Relaxed structures from a DFT study of a stack of SiO2 on Si(111) (model 2)

They can include metastable forms and reference structures, such as a clean host or a free molecule. Learned potentials proposed many of the starting structures, and made any amorphous part.

A periodic cell (H4O84Si183), relaxed in r2SCAN:
271
Lattice="11.5491 0 0 0 13.3358 0 0.6041 -0.0856 30.1759" pbc="T T T"
Si 4.116 -0.003 0.74
Si 2.173 3.238 0.791
Si 3.999 6.659 0.824
Si 5.968 9.882 0.839
Si 0.045 0.009 0.857
Si 9.829 3.308 0.917
Si 0.188 6.852 0.886
Si 6.019 3.292 0.976
Si 7.86 6.613 1.008
Si 2.001 9.963 0.96
Si 7.829 0.005 1.132
Si 9.938 9.928 1.053
Si 2.065 5.519 1.515
Si 2.088 12.259 1.464
Si 0.213 2.209 1.65
Si 9.855 5.565 1.623
Si 3.994 8.869 1.624
Si 4.074 2.174 1.669
Si 5.906 5.527 1.692
Si 7.914 8.855 1.695
Si 5.912 12.122 1.683
Si 7.924 2.237 1.837
Si 9.776 12.173 1.757
Si 0.217 8.883 2.057
Si 2.092 5.518 3.935
Si 2.101 12.224 3.904
Si 0.199 2.201 4.02
Si 4.041 2.179 4.029
Si 5.928 5.537 4.044
Si 9.832 5.543 4.007
Si 4.021 8.871 4.004
Si 5.922 12.164 4.041
Si 7.892 8.874 4.055
Si 9.797 12.192 4.095
Si 7.892 2.218 4.152
Si 0.196 8.864 4.322
Si 2.11 1.071 4.805
Si 5.95 1.062 4.835
Si 0.19 4.421 4.807
Si 4.003 4.413 4.8
Si 7.883 4.462 4.838
Si 5.945 7.765 4.814
Si 3.982 11.092 4.8
Si 7.861 11.086 4.847
Si 9.827 1.089 4.854
Si 2.148 7.708 4.854
Si 9.778 7.732 4.894
Si 0.206 11.141 4.863
Si 2.113 1.069 7.178
Si 5.95 1.069 7.19
Si 9.82 1.083 7.208
Si 0.193 4.415 7.173
Si 4.02 4.417 7.171
Si 7.882 4.444 7.194
Si 2.135 7.729 7.202
Si 9.787 7.739 7.237
Si 5.949 7.763 7.18
Si 0.199 11.121 7.209
Si 4.013 11.094 7.166
Si 7.874 11.088 7.194
Si 5.952 3.304 7.949
Si 0.189 -0.013 8.016
Si 2.108 3.29 7.967
Si 9.806 3.313 7.964
Si 0.189 6.633 7.97
Si 4.043 6.633 7.991
Si 7.853 6.651 8.012
Si 2.107 9.971 7.961
Si 5.941 9.987 7.962
Si 9.811 9.987 7.963
Si 4.029 13.302 7.997
Si 7.878 13.307 7.981
Si 2.117 3.282 10.331
Si 5.96 3.301 10.315
Si 9.809 3.303 10.322
Si 4.031 6.649 10.343
Si 11.741 6.635 10.323
Si 2.114 9.985 10.312
Si 5.96 9.99 10.321
Si 9.815 9.987 10.32
Si 7.875 13.302 10.341
Si 11.732 -0.027 10.366
Si 7.858 6.648 10.361
Si 4.042 13.303 10.368
Si 4.05 2.195 11.146
Si 7.883 2.187 11.114
Si 11.727 2.192 11.131
Si 2.112 5.504 11.1
Si 5.929 5.515 11.121
Si 9.8 5.53 11.083
Si 4.035 8.893 11.106
Si 7.886 8.886 11.111
Si 11.742 8.87 11.086
Si 2.109 12.195 11.14
Si 9.794 12.201 11.141
Si 5.962 12.188 11.176
Si 2.111 5.49 13.449
Si 9.798 5.528 13.423
Si 11.761 8.873 13.432
Si 4.073 2.195 13.52
Si 7.892 2.184 13.475
Si 11.726 2.182 13.487
Si 5.906 5.518 13.467
Si 4.04 8.925 13.458
Si 7.904 8.882 13.467
Si 2.106 12.203 13.5
Si 9.784 12.202 13.505
Si 5.975 12.176 13.562
Si 7.854 4.428 14.178
Si 11.704 4.407 14.214
Si 2.147 7.728 14.152
Si 5.949 7.765 14.164
Si 9.841 7.751 14.183
Si 2.126 1.097 14.252
Si 5.997 1.066 14.333
Si 9.803 1.085 14.327
Si 11.711 11.091 14.254
Si 4.003 4.406 14.355
Si 4.008 11.134 14.374
Si 7.907 11.062 14.382
Si 7.812 4.46 16.5
Si 2.199 7.696 16.47
Si 9.912 7.723 16.514
Si 5.963 7.788 16.484
Si 2.142 1.11 16.603
Si 11.671 4.397 16.552
Si 11.699 11.086 16.606
Si 6.065 1.06 16.711
Si 9.796 1.087 16.717
Si 3.98 4.385 16.761
Si 7.947 10.996 16.785
Si 3.987 11.18 16.783
Si 7.913 6.702 17.185
Si 11.843 6.601 17.279
Si 2.034 9.884 17.276
Si 11.782 -0.006 17.379
Si 5.977 3.31 17.414
Si 9.68 3.382 17.366
Si 4.12 6.66 17.4
Si 5.911 9.966 17.373
Si 1.96 3.29 17.455
Si 9.907 9.835 17.529
Si 4.076 0.162 17.559
Si 7.948 13.207 17.604
O 7.889 6.796 18.819
H 6.1 3.361 18.901
O 1.686 9.523 18.861
O 11.883 0.076 19.026
O 9.426 3.631 18.986
O 4.27 6.846 19.043
O 4.166 0.669 19.148
O 1.642 3.217 19.08
Si 0.551 6.658 19.607
Si 5.569 9.776 19.663
Si 10.174 9.116 19.823
Si 8.246 -0.044 19.991
O 3.991 9.828 20.014
O 2.124 11.737 20.006
O 10.991 7.734 20.086
O 9.079 1.309 20.155
O 1.983 7.165 20.195
Si 7.601 7.613 20.161
O 6.187 8.383 20.212
Si 2.414 10.152 20.169
O 11.863 5.184 20.271
Si 1.169 12.993 20.34
Si 9.529 2.822 20.381
Si 0.835 3.645 20.421
O 8.687 8.791 20.392
Si 3.506 6.7 20.459
O 6.276 10.995 20.459
Si 3.805 0.707 20.737
O 9.114 12.119 20.725
O 11.093 2.749 20.772
O 10.87 10.24 20.765
O 6.879 0.108 20.874
O 2.192 0.785 20.874
O 3.557 5.139 20.87
O 7.587 6.457 21.271
H 1.925 9.639 21.442
Si 5.946 12.241 21.429
O 4.393 12.668 21.361
O 8.581 3.464 21.515
Si 10.422 11.598 21.523
O 11.638 12.661 21.482
O 4.459 1.896 21.623
O 1.816 3.419 21.687
O 4.091 7.477 21.751
Si 2.851 4.539 22.199
O 1.891 5.698 22.847
Si 7.59 6.473 22.874
Si 7.94 3.469 23.004
O 5.08 9.506 23.013
O 6.251 11.889 22.966
Si 4.887 2.553 23.055
O 6.503 2.719 23.054
Si 4.826 7.909 23.116
O 10.2 11.304 23.089
O 4.02 3.943 23.15
O 8.931 7.252 23.302
O 6.237 7.177 23.382
O 7.639 4.983 23.457
O 11.051 4.575 23.653
Si 0.691 5.659 23.931
Si 5.918 10.596 23.869
O 9.061 2.868 24.03
O 11.46 7.088 24.149
O 7.346 9.952 24.254
O 4.501 1.703 24.378
O 3.919 7.566 24.421
Si 10.477 3.4 24.638
Si 9.904 7.41 24.568
Si 10.676 11.586 24.61
O 11.612 2.261 24.69
O 11.336 13.049 24.772
O 11.802 10.53 25.126
O 5.017 11.037 25.13
O 9.609 8.875 25.165
O 2.247 0.78 25.266
O 1.469 5.135 25.253
Si 0.632 0.941 25.417
Si 8.454 9.979 25.416
O 9.297 11.373 25.47
Si 3.693 1.373 25.745
O 9.436 6.384 25.725
Si 3.917 7.536 26.041
O 10.26 3.975 26.157
O 2.597 10.757 26.219
Si 4.178 10.522 26.419
Si 1.031 10.546 26.548
O 4.614 0.376 26.638
O 2.42 7.198 26.553
O 4.417 8.945 26.636
O 3.425 2.669 26.682
Si 1.592 5.82 26.709
O 4.906 6.417 26.652
Si 10.18 5.458 26.811
O 7.573 9.736 26.757
O 11.886 1.03 27.006
O 11.625 6.071 27.18
O 0.738 9.196 27.409
O 12.042 11.782 27.429
O 6.97 12.774 27.568
O 2.342 4.833 27.722
O 4.736 11.337 27.693
O 9.742 13.084 27.66
Si 5.344 12.838 27.796
Si 11.342 13.152 27.922
Si 3.403 3.64 27.966
Si 5.314 5.871 28.119
O 4.879 4.304 28.174
O 9.352 5.512 28.198
O 6.893 6.089 28.289
Si 7.873 9.586 28.338
Si 8.388 12.551 28.356
O 8.648 8.152 28.458
O 8.644 10.972 28.723
Si 8.316 6.593 28.877
H 9.842 3.726 28.984
Si 0.786 8.949 29.008
O 4.969 0.053 29.277
O 2.933 2.904 29.329
O 4.577 6.652 29.338
O 11.803 0.044 29.44
O 10.406 3.093 29.446
O 6.6 9.559 29.353
O 0.787 7.379 29.494
O 2.17 9.645 29.543
O 11.022 9.686 29.643
O 8.266 0.098 29.688
H 6.736 3.163 29.667

A periodic cell (H4O84Si183), relaxed in HSE06:
271
Lattice="11.5491 0 0 0 13.3358 0 0.6041 -0.0856 30.1759" pbc="T T T"
Si 2.175 3.251 0.807
Si 4.11 13.331 0.757
Si 0.044 0.013 0.872
Si 9.828 3.32 0.943
Si 4.005 6.661 0.851
Si 0.192 6.86 0.915
Si 5.972 9.889 0.857
Si 6.018 3.296 1.002
Si 7.863 6.614 1.026
Si 2.003 9.968 0.995
Si 9.941 9.93 1.08
Si 7.827 0.009 1.157
Si 2.068 5.527 1.542
Si 2.085 12.264 1.491
Si 4 8.873 1.645
Si 0.215 2.215 1.659
Si 4.073 2.175 1.682
Si 5.911 5.53 1.717
Si 9.859 5.574 1.65
Si 7.916 8.856 1.712
Si 5.91 12.127 1.702
Si 9.777 12.177 1.776
Si 7.924 2.242 1.857
Si 0.219 8.888 2.084
Si 2.1 12.229 3.922
Si 0.201 2.205 4.028
Si 4.04 2.182 4.04
Si 2.094 5.523 3.954
Si 9.833 5.548 4.027
Si 4.025 8.876 4.02
Si 5.93 5.541 4.064
Si 7.893 8.877 4.069
Si 5.921 12.168 4.056
Si 9.799 12.196 4.111
Si 7.892 2.222 4.168
Si 0.197 8.868 4.346
Si 2.11 1.076 4.817
Si 5.95 1.066 4.844
Si 0.192 4.423 4.819
Si 4.005 4.415 4.812
Si 5.947 7.77 4.828
Si 3.982 11.096 4.813
Si 9.83 1.093 4.864
Si 7.885 4.465 4.852
Si 2.152 7.712 4.868
Si 9.778 7.737 4.909
Si 0.208 11.145 4.877
Si 7.861 11.089 4.857
Si 2.114 1.072 7.186
Si 5.951 1.072 7.196
Si 9.822 1.086 7.214
Si 0.195 4.416 7.181
Si 4.021 4.418 7.178
Si 7.884 4.446 7.204
Si 2.137 7.732 7.211
Si 9.788 7.742 7.247
Si 5.95 7.766 7.189
Si 0.201 11.125 7.219
Si 4.014 11.097 7.175
Si 7.876 11.091 7.2
Si 0.191 -0.01 8.02
Si 2.11 3.292 7.972
Si 5.954 3.305 7.953
Si 9.808 3.315 7.968
Si 0.191 6.636 7.972
Si 4.045 6.634 7.996
Si 7.854 6.653 8.017
Si 2.109 9.973 7.966
Si 5.943 9.99 7.966
Si 9.812 9.99 7.967
Si 4.031 13.305 8.001
Si 7.881 13.31 7.982
Si 2.119 3.282 10.331
Si 5.962 3.302 10.315
Si 9.811 3.304 10.322
Si 11.743 6.636 10.321
Si 4.033 6.65 10.343
Si 2.116 9.987 10.312
Si 5.962 9.992 10.321
Si 9.816 9.988 10.321
Si 7.877 13.303 10.338
Si 11.735 -0.025 10.366
Si 7.859 6.65 10.362
Si 4.045 13.304 10.366
Si 4.053 2.195 11.143
Si 7.885 2.187 11.11
Si 11.729 2.194 11.128
Si 2.113 5.505 11.094
Si 5.931 5.516 11.117
Si 9.802 5.532 11.076
Si 4.038 8.894 11.102
Si 7.887 8.887 11.108
Si 11.744 8.87 11.081
Si 2.112 12.196 11.135
Si 9.796 12.203 11.135
Si 5.965 12.19 11.17
Si 2.11 5.489 13.439
Si 9.799 5.528 13.412
Si 4.044 8.926 13.45
Si 11.764 8.873 13.423
Si 4.077 2.194 13.512
Si 7.895 2.182 13.468
Si 11.729 2.182 13.481
Si 5.907 5.518 13.458
Si 7.904 8.881 13.461
Si 2.109 12.204 13.49
Si 9.787 12.203 13.495
Si 5.979 12.177 13.551
Si 2.15 7.727 14.136
Si 2.13 1.098 14.24
Si 7.856 4.426 14.162
Si 11.703 4.408 14.203
Si 5.95 7.764 14.157
Si 9.843 7.751 14.17
Si 11.714 11.091 14.238
Si 6.001 1.065 14.324
Si 9.806 1.083 14.317
Si 4.003 4.406 14.339
Si 4.013 11.135 14.359
Si 7.911 11.063 14.368
Si 2.205 7.696 16.45
Si 11.663 4.4 16.537
Si 7.81 4.458 16.48
Si 9.915 7.723 16.497
Si 5.963 7.787 16.476
Si 2.148 1.111 16.587
Si 11.704 11.084 16.585
Si 6.074 1.058 16.699
Si 9.802 1.084 16.704
Si 3.978 4.385 16.736
Si 7.955 10.997 16.764
Si 3.993 11.184 16.761
Si 7.916 6.699 17.166
Si 2.043 9.885 17.248
Si 11.848 6.605 17.258
Si 5.918 9.971 17.348
Si 11.792 -0.01 17.36
Si 1.956 3.293 17.428
Si 5.974 3.31 17.389
Si 9.672 3.378 17.351
Si 4.118 6.655 17.389
Si 4.083 0.164 17.544
Si 9.913 9.835 17.507
Si 7.958 13.202 17.592
O 7.898 6.778 18.797
O 1.703 9.523 18.831
H 6.09 3.37 18.874
O 11.903 0.059 19.004
O 1.633 3.226 19.048
O 9.401 3.618 18.967
O 4.252 6.823 19.031
O 4.174 0.66 19.133
Si 0.553 6.661 19.584
Si 5.581 9.769 19.635
Si 10.175 9.115 19.801
Si 8.258 -0.057 19.982
O 4.004 9.822 19.979
O 2.142 11.727 19.983
O 9.079 1.301 20.136
Si 7.607 7.602 20.133
O 10.992 7.735 20.056
Si 2.43 10.144 20.139
O 11.858 5.188 20.238
O 1.979 7.161 20.187
O 6.193 8.369 20.166
Si 1.185 12.977 20.318
Si 9.517 2.815 20.363
Si 0.826 3.65 20.387
O 8.689 8.782 20.356
O 6.288 10.974 20.448
Si 3.499 6.697 20.454
Si 3.816 0.688 20.721
O 11.083 2.76 20.738
O 9.133 12.12 20.724
O 10.863 10.228 20.757
O 6.891 0.083 20.86
O 2.205 0.766 20.856
O 3.554 5.142 20.878
O 7.595 6.458 21.251
O 4.407 12.648 21.334
H 1.939 9.629 21.411
Si 5.956 12.219 21.413
O 8.572 3.435 21.509
Si 10.438 11.589 21.516
O 11.658 12.642 21.457
O 4.462 1.865 21.627
O 1.806 3.416 21.649
O 4.085 7.482 21.739
Si 2.835 4.523 22.188
O 1.871 5.67 22.846
Si 7.585 6.461 22.852
Si 7.926 3.454 22.994
O 5.075 9.493 23.023
O 6.246 11.871 22.952
Si 4.876 2.534 23.054
O 6.49 2.708 23.051
O 3.996 3.914 23.136
Si 4.822 7.898 23.107
O 10.234 11.302 23.084
O 8.92 7.23 23.3
O 7.621 4.971 23.426
O 6.233 7.165 23.352
O 11.036 4.557 23.662
Si 0.673 5.642 23.929
Si 5.902 10.595 23.868
O 9.04 2.866 24.033
O 11.445 7.072 24.135
O 7.322 9.961 24.281
O 4.497 1.702 24.389
O 3.931 7.54 24.416
Si 10.452 3.393 24.649
Si 9.894 7.405 24.559
Si 10.689 11.578 24.611
O 11.577 2.248 24.714
O 11.357 13.035 24.78
O 9.597 8.875 25.135
O 4.983 11.053 25.109
O 11.796 10.518 25.152
O 2.24 0.806 25.285
O 1.45 5.128 25.252
Si 0.625 0.939 25.433
Si 8.454 9.982 25.417
O 9.299 11.372 25.453
O 9.44 6.399 25.734
Si 3.693 1.382 25.759
Si 3.912 7.537 26.034
O 10.231 3.983 26.16
O 2.581 10.787 26.238
Si 4.161 10.539 26.406
O 2.415 7.188 26.532
O 4.388 8.961 26.605
Si 1.024 10.549 26.573
O 4.609 0.385 26.654
O 3.439 2.674 26.701
Si 1.587 5.815 26.702
O 4.909 6.448 26.679
Si 10.173 5.464 26.815
O 7.601 9.737 26.772
O 11.879 1.018 27.019
O 11.624 6.057 27.187
O 0.756 9.203 27.446
O 12.017 11.777 27.449
O 6.963 12.793 27.596
O 2.348 4.837 27.711
O 4.743 11.341 27.675
O 9.733 13.091 27.686
Si 5.337 12.842 27.808
Si 11.332 13.149 27.942
Si 3.411 3.654 27.975
Si 5.317 5.886 28.136
O 4.884 4.321 28.174
O 9.351 5.528 28.204
O 6.895 6.1 28.307
Si 7.875 9.597 28.357
Si 8.378 12.563 28.381
O 8.64 8.162 28.492
O 8.633 10.986 28.743
Si 8.316 6.601 28.893
H 9.851 3.777 29.02
Si 0.793 8.955 29.045
O 4.947 0.031 29.293
O 2.942 2.939 29.346
O 4.587 6.646 29.368
O 6.603 9.575 29.373
O 11.806 0.04 29.455
O 10.391 3.123 29.476
O 0.791 7.386 29.527
O 2.173 9.649 29.582
O 8.262 0.102 29.716
H 6.729 3.175 29.694
O 11.027 9.687 29.674
